Relaxed point defects in ZnBe3O4 (I-42m)

Each is one defect in a periodic cell, named by the atoms that it adds and removes. Nearby atoms may have rearranged, and its site needn't be the most stable one. Unless it was free, the lattice is the bulk crystal's, which may come from another functional.

One interstitial C atom (Be30CO40Zn10, net moment 2 μB), relaxed in r2SCAN with the lattice free:
81
Lattice="0.0034 4.0653 7.898 -8.0588 -0.0454 -7.8782 -20.1849 -4.151 -7.8627" pbc="T T T"
Be -26.217 -4.155 -13.784
O -23.334 -3.277 -12.858
Be -24.226 -4.162 -11.794
Zn -22.205 -2.136 -11.786
O -21.055 -3.255 -10.726
Be -24.195 -2.083 -9.862
Be -20.151 -2.117 -9.851
Be -22.188 -4.14 -9.85
O -23.048 -2.941 -9.013
O -21.275 -1.196 -8.969
O -17.235 -1.228 -8.967
O -19.051 -3.007 -8.941
O -25.321 -1.23 -8.938
O -13.214 -1.215 -8.948
Be -22.163 -2.075 -7.875
Be -18.147 -2.102 -7.879
Zn -16.098 -0.103 -7.893
C -10.727 -0.717 -6.977
O -17.256 -2.988 -6.797
O -21.18 -2.85 -6.779
O -23.119 -1.266 -6.776
O -19.003 -1.159 -6.798
O -14.994 -1.213 -6.79
Be -16.133 -2.101 -5.898
Be -20.109 -2.034 -5.883
Be -22.249 -0.172 -5.861
Be -18.128 -0.072 -5.903
Be -14.108 -0.074 -5.909
Be -9.904 0.22 -5.823
O -17.007 -0.956 -5.015
O -12.987 -0.996 -5.019
O -8.898 -0.891 -5.006
O -15.231 0.841 -5.023
O -7.122 0.896 -5.015
O -21.065 -0.988 -4.947
O -19.281 0.75 -4.94
O -11.179 0.914 -4.939
Zn -18.126 -2.078 -3.931
Be -20.16 -0.111 -3.87
Be -12.077 -0.061 -3.941
Be -16.132 -0.04 -3.945
Be -8.004 -0.022 -3.935
Zn -10.047 2.016 -3.845
O -11.194 -0.973 -2.892
O -15.25 -0.923 -2.872
O -7.143 -0.932 -2.862
O -17.03 0.845 -2.866
O -12.987 0.837 -2.868
O -8.898 0.839 -2.869
O -19.252 -0.986 -2.826
O -4.914 0.888 -2.848
Be -10.053 -0.094 -2.023
Be -14.111 -0.043 -1.975
Be -6.043 -0.039 -1.978
Be -16.122 1.953 -1.969
Be -12.088 1.963 -1.978
Be -7.998 1.977 -1.988
Be -18.153 -0.053 -1.949
O -10.927 1.012 -1.188
O -9.13 2.85 -1.15
O -15.01 1.068 -1.074
O -6.907 1.094 -1.067
Zn -4.114 0.163 -0.151
Be -9.989 1.848 -0.154
Zn -16.137 -0.052 0.016
Zn -12.093 -0.015 -0.016
Zn -0.062 0.016 -0.017
Be -14.128 1.937 0.028
Be -6.054 2.038 0.01
O -11.344 2.202 0.944
O -13.366 0.929 1.116
O -9.146 1.102 1.059
O -5.18 1.131 1.101
O -6.937 2.938 1.07
Be -8.04 2.032 1.955
Be -4.031 2.017 1.995
Be -12.315 1.743 2.093
O -4.923 3.16 2.876
Zn -10.072 2.014 3.878
Zn -6.043 2.01 3.927
O -3.149 3.179 5.057
